Relaxed structures: Pm-3m ScAl3(110) on P63/mmc LiO(10-10)

4 cells of ScAl3(110) on 4 of LiO(10-10), with [001] along [1-21-3]; the film is strained by +2.5% and −2.9% in the plane and +0.4% along its normal. The learned potential PET-MAD placed the film on the substrate, for up to three pairs of terminations. DFT then relaxed up to 6 Å on each side of the interface, with the rest of the substrate held and the rest of the film rigid, and the same atoms of each slab alone.

The interface (48 Al, 96 Li, 96 O and 16 Sc atoms), relaxed in r2SCAN+rVV10:
256
Lattice="3.1005 7.5624 0 -9.3014 7.5624 0 0 0 40.96" pbc="T T F"
Li -4.641 5.667 6.543
Li -1.54 5.667 6.543
Li 1.56 5.667 6.543
Li -4.641 13.229 6.543
O -3.091 4.896 7.264
O 0.01 4.896 7.264
O -6.19 6.44 7.257
O -3.09 6.44 7.257
O 0.01 6.44 7.257
O -6.191 12.458 7.264
O -3.091 12.458 7.264
O -6.19 14.002 7.257
Li -1.556 3.74 8.236
Li -7.753 7.6 8.23
Li -4.652 7.6 8.23
Li -1.552 7.6 8.23
Li 1.549 7.6 8.23
Li -7.757 11.302 8.236
Li -4.657 11.302 8.236
Li -1.556 11.302 8.236
O 0.001 1.125 8.979
O -3.101 2.65 8.977
O 0 2.65 8.977
Li -6.198 5.67 9.048
Li -3.098 5.67 9.048
Li 0.003 5.67 9.048
O -6.2 8.688 8.979
O -3.1 8.688 8.979
O 0.001 8.688 8.979
O -6.201 10.213 8.977
O -3.101 10.213 8.977
Li -6.198 13.232 9.048
Li -1.549 1.89 9.877
O -4.648 4.907 9.921
O -1.548 4.907 9.921
O 1.553 4.907 9.921
O -7.749 6.433 9.918
O -4.649 6.433 9.918
O -1.548 6.433 9.918
O 1.552 6.433 9.918
Li -7.75 9.452 9.877
Li -4.65 9.452 9.877
Li -1.549 9.452 9.877
O -4.648 12.469 9.921
Li 0.001 0.026 10.802
Li -3.103 3.757 10.807
Li -0.003 3.757 10.807
Li -6.2 7.589 10.802
Li -3.1 7.589 10.802
Li 0.001 7.589 10.802
Li -6.204 11.319 10.807
Li -3.103 11.319 10.807
O -1.55 2.66 11.69
Li -4.651 5.672 11.69
Li -1.55 5.672 11.69
Li 1.55 5.672 11.69
O -7.751 8.683 11.69
O -4.651 8.683 11.69
O -1.55 8.683 11.69
O 1.55 8.683 11.69
O -7.751 10.223 11.69
O -4.651 10.223 11.69
O -1.55 10.223 11.69
Li -4.651 13.234 11.69
Li 0 1.891 12.585
O -3.1 4.902 12.585
O 0 4.902 12.585
O -6.201 6.441 12.585
O -3.1 6.441 12.585
O 0 6.441 12.585
Li -6.201 9.453 12.585
Li -3.1 9.453 12.585
Li 0 9.453 12.585
O -6.201 12.464 12.585
O -3.1 12.464 12.585
O -6.201 14.004 12.585
Li -4.651 3.781 13.48
Li -1.55 3.781 13.48
Li 1.55 3.781 13.48
Li -7.751 7.562 13.48
Li -4.651 7.562 13.48
Li -1.55 7.562 13.48
Li 1.55 7.562 13.48
Li -4.651 11.344 13.48
O 0 1.121 14.376
O -3.1 2.66 14.376
O 0 2.66 14.376
Li -6.201 5.672 14.376
Li -3.1 5.672 14.376
Li 0 5.672 14.376
O -6.201 8.683 14.376
O -3.1 8.683 14.376
O 0 8.683 14.376
O -6.201 10.223 14.376
O -3.1 10.223 14.376
Li -6.201 13.234 14.376
Li -1.55 1.891 15.271
O -4.651 4.902 15.271
O -1.55 4.902 15.271
O 1.55 4.902 15.271
O -7.751 6.442 15.271
O -4.651 6.442 15.271
O -1.55 6.441 15.271
O 1.55 6.441 15.271
Li -7.751 9.453 15.271
Li -4.651 9.453 15.271
Li -1.55 9.453 15.271
O -4.651 12.465 15.271
Li 0 0 16.166
Li -3.1 3.781 16.166
Li 0 3.781 16.166
Li -6.201 7.562 16.166
Li -3.1 7.562 16.166
Li 0 7.562 16.166
Li -6.201 11.344 16.166
Li -3.1 11.344 16.166
O -1.55 2.66 17.061
Li -4.651 5.672 17.061
Li -1.55 5.672 17.061
Li 1.55 5.672 17.061
O -7.751 8.683 17.061
O -4.651 8.683 17.061
O -1.55 8.683 17.061
O 1.55 8.683 17.061
O -7.751 10.223 17.061
O -4.651 10.223 17.061
O -1.55 10.223 17.061
Li -4.651 13.234 17.061
O -6.188 6.433 17.904
O -3.115 6.431 17.939
O -0.015 6.44 17.937
Li -6.21 9.468 17.948
O -6.207 12.46 17.881
O -3.085 12.465 17.92
O -6.187 13.992 17.875
Li -0.01 1.881 17.986
O -3.121 4.901 17.96
O -0.014 4.911 17.974
Li -3.107 9.436 17.968
Li 0.009 9.446 18.022
Li -7.753 7.561 18.797
Li -4.662 7.581 18.84
Li -4.664 11.341 18.799
Li -1.576 11.34 18.812
Li -1.553 3.752 18.92
Li 1.509 3.767 18.879
Li -1.529 7.483 18.881
Li 1.522 7.537 18.87
Li -6.169 13.177 19.59
Li -3.17 5.624 19.714
Li -6.194 5.688 19.661
O -6.215 8.711 19.734
O -6.253 10.234 19.748
O -3.199 10.216 19.743
O -0.02 1.088 19.795
O -0.022 2.612 19.818
O -3.107 2.67 19.844
Li -0.016 5.619 19.774
O -3.17 8.695 19.859
O -0.007 8.708 19.95
O 1.619 6.305 20.415
O -1.622 6.343 20.522
O -7.699 6.442 20.473
O -4.636 12.501 20.484
O 1.583 4.807 20.626
O -4.695 6.464 20.589
Li -1.629 9.528 20.637
O -1.658 4.817 20.662
O -4.739 4.956 20.727
Li -7.776 9.503 20.694
Li -4.775 9.534 20.732
Li -1.487 1.987 20.9
Li -6.091 14.804 21.222
Li -6.425 7.635 21.36
Li -3.221 11.456 21.414
Li -6.08 11.645 21.426
Li -3.411 3.761 21.532
Li -3.165 7.423 21.463
Li 0.035 4.023 22.027
Li 0.89 6.9 21.989
Li -1.534 5.744 22.252
Li -5.154 6.051 22.438
O -1.893 10.331 22.37
O -7.407 8.906 22.478
O -5.024 10.607 22.57
O -4.76 7.997 22.78
O -1.063 2.539 22.853
O 2.528 7.189 22.876
Li -3.509 9.578 22.905
Li -1.086 8.826 23.052
O 0.132 5.653 23.181
O -2.017 7.253 23.171
Al -5.936 9.262 23.441
Sc 0.264 1.205 23.706
Al -4.694 11.826 24.067
Sc 1.992 5.779 24.178
Al -2.142 2.706 24.329
Sc -1.771 11.147 24.256
Al -0.845 6.505 24.449
Sc -3.627 7.372 24.407
Al -5.752 5.883 25.627
Al -6.794 10.74 25.627
Al -2.793 4.982 25.742
Al -1.217 8.878 25.849
Al -3.896 9.805 25.788
Al -0.073 4.033 25.911
Al -8.312 6.894 25.89
Al 1.394 7.921 25.867
Sc -6.1 8.316 27.106
Al 0.503 1.693 27.164
Al 2.005 5.517 27.199
Sc -0.72 6.453 27.247
Al -1.848 11.205 27.196
Sc -2.203 2.685 27.313
Al -3.437 7.372 27.256
Sc -4.61 12.091 27.266
Al -5.542 5.977 28.64
Al -4 9.74 28.65
Al -6.73 10.673 28.611
Al -0.098 4.076 28.679
Al -2.826 5.036 28.676
Al -8.244 6.924 28.662
Al 1.462 7.854 28.665
Al -1.284 8.818 28.673
Sc 0.472 1.716 30.131
Al -2.24 2.66 30.12
Sc 2.022 5.497 30.131
Al -0.69 6.441 30.12
Sc -3.404 7.387 30.131
Al -6.116 8.332 30.12
Sc -1.854 11.169 30.131
Al -4.565 12.113 30.12
Al -0.097 4.066 31.59
Al -2.834 5.036 31.594
Al -5.523 5.957 31.59
Al -8.26 6.927 31.594
Al 1.453 7.847 31.59
Al -1.284 8.818 31.594
Al -3.973 9.738 31.59
Al -6.71 10.708 31.594
Sc -2.24 2.66 32.977
Sc -0.69 6.441 32.977
Sc -6.116 8.332 32.977
Sc -4.566 12.113 32.977
Al 0.473 1.714 33.203
Al 2.023 5.496 33.203
Al -3.403 7.386 33.203
Al -1.852 11.168 33.203
Al -0.05 4.059 34.412
Al -2.872 5.045 34.414
Al -5.476 5.949 34.412
Al -8.298 6.935 34.414
Al 1.5 7.84 34.412
Al -1.322 8.826 34.414
Al -3.926 9.731 34.412
Al -6.748 10.717 34.414

The strained slab of Pm-3m ScAl3(110) alone (48 Al and 16 Sc atoms), relaxed in r2SCAN+rVV10:
64
Lattice="3.1005 7.5624 0 -9.3014 7.5624 0 0 0 24" pbc="T T F"
Sc 0.394 1.652 6.952
Al -2.319 2.598 6.961
Sc 1.945 5.434 6.952
Al -0.768 6.38 6.961
Sc -3.481 7.325 6.952
Al -6.194 8.27 6.961
Sc -1.931 11.106 6.952
Al -4.644 12.051 6.961
Al -0.191 4.019 8.366
Al -2.896 4.958 8.366
Al -5.617 5.91 8.366
Al -8.322 6.849 8.367
Al 1.359 7.801 8.366
Al -1.346 8.739 8.367
Al -4.067 9.691 8.366
Al -6.772 10.63 8.366
Al 0.395 1.653 9.859
Sc -2.318 2.598 9.901
Al 1.945 5.434 9.859
Sc -0.768 6.379 9.901
Al -3.481 7.324 9.859
Sc -6.194 8.27 9.901
Al -1.931 11.106 9.859
Sc -4.644 12.051 9.901
Al -0.177 4.01 11.29
Al -2.909 4.966 11.291
Al -5.603 5.901 11.29
Al -8.335 6.857 11.291
Al 1.374 7.792 11.29
Al -1.359 8.747 11.291
Al -4.052 9.682 11.29
Al -6.785 10.638 11.291
Sc 0.394 1.652 12.772
Al -2.317 2.597 12.762
Sc 1.945 5.434 12.772
Al -0.767 6.378 12.762
Sc -3.481 7.324 12.772
Al -6.193 8.268 12.762
Sc -1.931 11.105 12.772
Al -4.643 12.05 12.762
Al -0.174 4.003 14.231
Al -2.911 4.973 14.235
Al -5.6 5.894 14.231
Al -8.337 6.864 14.235
Al 1.376 7.784 14.231
Al -1.361 8.754 14.235
Al -4.05 9.675 14.231
Al -6.787 10.645 14.235
Sc -2.318 2.597 15.618
Sc -0.767 6.378 15.618
Sc -6.193 8.269 15.618
Sc -4.643 12.05 15.618
Al 0.396 1.651 15.844
Al 1.946 5.433 15.844
Al -3.48 7.323 15.844
Al -1.929 11.104 15.844
Al -0.127 3.996 17.053
Al -2.95 4.982 17.055
Al -5.553 5.886 17.053
Al -8.375 6.872 17.055
Al 1.423 7.777 17.053
Al -1.399 8.763 17.055
Al -4.003 9.668 17.053
Al -6.825 10.653 17.055

The interface (48 Al, 96 Li, 96 O and 16 Sc atoms), relaxed in r2SCAN+rVV10:
256
Lattice="3.1005 7.5624 0 -9.3014 7.5624 0 0 0 40.96" pbc="T T F"
Li -4.641 5.667 6.509
Li -1.54 5.667 6.509
Li 1.56 5.667 6.509
Li -4.641 13.229 6.509
O -3.091 4.896 7.23
O 0.01 4.896 7.23
O -6.19 6.44 7.224
O -3.09 6.44 7.224
O 0.01 6.44 7.224
O -6.191 12.458 7.23
O -3.091 12.458 7.23
O -6.19 14.002 7.224
Li -1.556 3.74 8.202
Li -7.753 7.6 8.196
Li -4.652 7.6 8.196
Li -1.552 7.6 8.196
Li 1.549 7.6 8.196
Li -7.757 11.302 8.202
Li -4.657 11.302 8.202
Li -1.556 11.302 8.202
O 0.001 1.125 8.945
O -3.101 2.65 8.944
O 0 2.65 8.944
O -6.2 8.688 8.945
O -3.1 8.688 8.945
O 0.001 8.688 8.945
O -6.201 10.213 8.944
O -3.101 10.213 8.944
Li -6.198 5.67 9.014
Li -3.098 5.67 9.014
Li 0.003 5.67 9.014
Li -6.198 13.232 9.014
Li -1.549 1.89 9.843
Li -7.75 9.452 9.843
Li -4.65 9.452 9.843
Li -1.549 9.452 9.843
O -4.648 4.907 9.887
O -1.548 4.907 9.887
O 1.553 4.907 9.887
O -7.749 6.433 9.884
O -4.649 6.433 9.884
O -1.548 6.433 9.884
O 1.552 6.433 9.884
O -4.648 12.469 9.887
Li 0.001 0.026 10.768
Li -3.103 3.757 10.773
Li -0.003 3.757 10.773
Li -6.2 7.589 10.768
Li -3.1 7.589 10.768
Li 0.001 7.589 10.768
Li -6.204 11.319 10.773
Li -3.103 11.319 10.773
O -1.55 2.66 11.657
Li -4.651 5.672 11.657
Li -1.55 5.672 11.657
Li 1.55 5.672 11.657
O -7.751 8.683 11.657
O -4.651 8.683 11.657
O -1.55 8.683 11.657
O 1.55 8.683 11.657
O -7.751 10.223 11.657
O -4.651 10.223 11.657
O -1.55 10.223 11.657
Li -4.651 13.234 11.657
Li 0 1.891 12.552
O -3.1 4.902 12.552
O 0 4.902 12.552
O -6.201 6.441 12.552
O -3.1 6.441 12.552
O 0 6.441 12.552
Li -6.201 9.453 12.552
Li -3.1 9.453 12.552
Li 0 9.453 12.552
O -6.201 12.464 12.552
O -3.1 12.464 12.552
O -6.201 14.004 12.552
Li -4.651 3.781 13.447
Li -1.55 3.781 13.447
Li 1.55 3.781 13.447
Li -7.751 7.562 13.447
Li -4.651 7.562 13.447
Li -1.55 7.562 13.447
Li 1.55 7.562 13.447
Li -4.651 11.344 13.447
O 0 1.121 14.342
O -3.1 2.66 14.342
O 0 2.66 14.342
Li -6.201 5.672 14.342
Li -3.1 5.672 14.342
Li 0 5.672 14.342
O -6.201 8.683 14.342
O -3.1 8.683 14.342
O 0 8.683 14.342
O -6.201 10.223 14.342
O -3.1 10.223 14.342
Li -6.201 13.234 14.342
Li -1.55 1.891 15.237
O -4.651 4.902 15.237
O -1.55 4.902 15.237
O 1.55 4.902 15.237
O -7.751 6.442 15.237
O -4.651 6.442 15.237
O -1.55 6.441 15.237
O 1.55 6.441 15.237
Li -7.751 9.453 15.237
Li -4.651 9.453 15.237
Li -1.55 9.453 15.237
O -4.651 12.465 15.237
Li 0 0 16.132
Li -3.1 3.781 16.132
Li 0 3.781 16.132
Li -6.201 7.562 16.132
Li -3.1 7.562 16.132
Li 0 7.562 16.132
Li -6.201 11.344 16.132
Li -3.1 11.344 16.132
O -1.55 2.66 17.027
Li -4.651 5.672 17.027
Li -1.55 5.672 17.027
Li 1.55 5.672 17.027
O -7.751 8.683 17.027
O -4.651 8.683 17.027
O -1.55 8.683 17.027
O 1.55 8.683 17.027
O -7.751 10.223 17.027
O -4.651 10.223 17.027
O -1.55 10.223 17.027
Li -4.651 13.234 17.027
Li 0.003 1.889 17.936
O -6.219 6.439 17.871
O -3.094 6.434 17.938
Li -6.211 9.432 17.94
Li -3.107 9.438 17.875
Li 0.013 9.444 17.928
O -6.213 12.469 17.891
O -3.086 12.47 17.856
O -6.215 13.999 17.924
O -3.068 4.909 17.983
O -0.006 4.913 17.981
O -0.004 6.442 17.955
Li -4.676 11.392 18.713
Li -4.623 3.835 18.752
Li -4.623 7.495 18.842
Li -1.589 7.484 18.831
Li -7.805 7.553 18.833
Li -1.493 3.732 18.885
Li 1.522 3.759 18.904
Li 1.549 7.637 18.872
Li -6.251 5.679 19.595
O -3.119 10.211 19.573
O -0.03 1.099 19.722
O -3.02 2.633 19.717
Li -6.234 13.279 19.688
O 0.022 2.626 19.765
Li -0.026 5.756 19.754
O -6.211 8.654 19.759
O -3.15 8.691 19.75
O 0.066 8.671 19.763
O -6.254 10.186 19.751
Li -3.042 5.679 19.851
Li -1.562 9.455 20.325
O -4.617 12.515 20.426
O -4.69 4.73 20.538
O -4.739 6.244 20.469
Li -4.663 9.517 20.47
O -7.836 6.444 20.617
Li -7.798 9.285 20.63
O 1.721 4.819 20.671
O -1.566 6.52 20.681
Li -1.455 2 20.799
O 1.495 6.328 20.807
O -1.435 5.036 20.994
Li -3.213 11.387 21.148
Li -5.89 11.512 21.346
Li -3.396 3.459 21.479
Li -6.336 7.311 21.472
Li -0.463 7.816 21.605
Li 0.37 5.076 21.859
Li -6.207 14.604 21.918
Li -3.188 8.524 22.027
O -1.407 9.438 22.117
Li -4.363 5.881 22.248
O -4.447 10.374 22.161
O -7.664 8.845 22.493
O -1.482 2.607 22.647
Li 0.441 2.799 22.599
Li -5.836 9.27 22.611
O -4.906 7.652 22.694
Li -1.899 4.497 22.951
O -3.914 4.32 23.421
O 0.753 4.355 23.693
Al -1.345 10.161 23.681
O 2.388 6.418 23.845
Al -4.027 10.832 23.806
Al -7.695 8.615 24.246
Al -1.355 2.184 24.338
Al 0.633 6.048 24.269
Al -4.738 7.8 24.41
Al -1.922 6.925 24.504
Al -5.782 12.681 24.451
Sc -4.249 5.117 25.282
Sc 1.017 3.532 25.614
Al -6.913 6.48 25.701
Al -0.084 8.415 25.718
Al -5.639 10.014 25.731
Sc 2.668 7.433 25.797
Al -1.595 4.518 25.937
Sc -2.804 9.266 25.92
Al 0.492 5.942 27.128
Al -4.879 7.726 27.233
Al -3.319 11.665 27.184
Al -6.085 12.539 27.174
Al -0.98 2.186 27.338
Al -3.726 3.112 27.259
Al -2.204 6.841 27.265
Al -7.617 8.765 27.266
Al 1.153 3.603 28.665
Al -4.327 5.445 28.662
Sc -7.031 6.408 28.718
Al 2.661 7.335 28.699
Sc -0.028 8.305 28.697
Al -2.741 9.255 28.726
Sc -5.446 10.179 28.679
Sc -1.583 4.522 28.781
Al -1.014 2.158 30.18
Al -3.712 3.094 30.177
Al 0.536 5.939 30.18
Al -2.162 6.876 30.177
Al -4.89 7.83 30.18
Al -7.588 8.766 30.177
Al -3.34 11.611 30.18
Al -6.037 12.547 30.177
Sc 1.123 3.572 31.56
Al -1.588 4.518 31.636
Sc -4.303 5.463 31.56
Al -7.014 6.409 31.636
Sc 2.673 7.354 31.56
Al -0.038 8.299 31.636
Sc -2.752 9.244 31.56
Al -5.463 10.19 31.636
Al -1.001 2.143 33.116
Al -3.724 3.111 33.115
Al 0.549 5.925 33.116
Al -2.174 6.892 33.115
Al -4.876 7.815 33.116
Al -7.6 8.783 33.115
Al -3.326 11.596 33.116
Al -6.05 12.564 33.115
Al 1.124 3.572 34.494
Sc -1.59 4.519 34.539
Al -4.301 5.463 34.494
Sc -7.015 6.409 34.539
Al 2.675 7.353 34.494
Sc -0.039 8.3 34.539
Al -2.751 9.244 34.494
Sc -5.465 10.191 34.539

The strained slab of Pm-3m ScAl3(110) alone (48 Al and 16 Sc atoms), relaxed in r2SCAN+rVV10:
64
Lattice="3.1005 7.5624 0 -9.3014 7.5624 0 0 0 24" pbc="T T F"
Al -0.989 1.883 6.954
Al 0.56 5.666 6.956
Al -2.069 6.566 6.955
Al -4.866 7.556 6.955
Al -7.494 8.456 6.955
Al -0.518 10.347 6.955
Al -3.315 11.337 6.955
Al -5.944 12.237 6.955
Al -1.529 4.224 8.142
Al -6.955 6.115 8.142
Al 0.021 8.005 8.142
Al -5.405 9.896 8.142
Sc 1.184 3.279 8.376
Sc -4.242 5.17 8.376
Sc 2.734 7.06 8.376
Sc -2.692 8.951 8.376
Al -0.965 1.875 9.763
Al 0.586 5.656 9.763
Al -2.093 6.574 9.763
Al -4.84 7.547 9.763
Al -7.519 8.464 9.763
Al -0.543 10.355 9.763
Al -3.29 11.328 9.763
Al -5.969 12.245 9.763
Al 1.184 3.279 11.206
Sc -1.529 4.224 11.228
Al -4.242 5.17 11.206
Sc -6.954 6.114 11.229
Al 2.734 7.06 11.206
Sc 0.022 8.005 11.229
Al -2.692 8.951 11.206
Sc -5.404 9.896 11.228
Al -0.955 1.865 12.696
Al 0.595 5.646 12.696
Al -2.103 6.583 12.694
Al -4.831 7.537 12.696
Al -7.529 8.473 12.694
Al -0.553 10.364 12.694
Al -3.281 11.318 12.696
Al -5.979 12.255 12.694
Sc 1.182 3.279 14.076
Sc -4.244 5.17 14.076
Sc 2.732 7.061 14.076
Sc -2.694 8.951 14.076
Al -1.529 4.225 14.153
Al -6.955 6.116 14.153
Al 0.021 8.007 14.153
Al -5.405 9.897 14.153
Al -0.942 1.851 15.632
Al 0.608 5.632 15.632
Al -2.115 6.599 15.632
Al -4.817 7.522 15.632
Al -7.541 8.49 15.632
Al -0.565 10.38 15.632
Al -3.267 11.304 15.632
Al -5.991 12.271 15.632
Al 1.183 3.279 17.01
Al -4.242 5.17 17.01
Al 2.734 7.06 17.01
Al -2.692 8.951 17.01
Sc -1.531 4.226 17.055
Sc -6.956 6.117 17.055
Sc 0.02 8.007 17.055
Sc -5.406 9.898 17.055
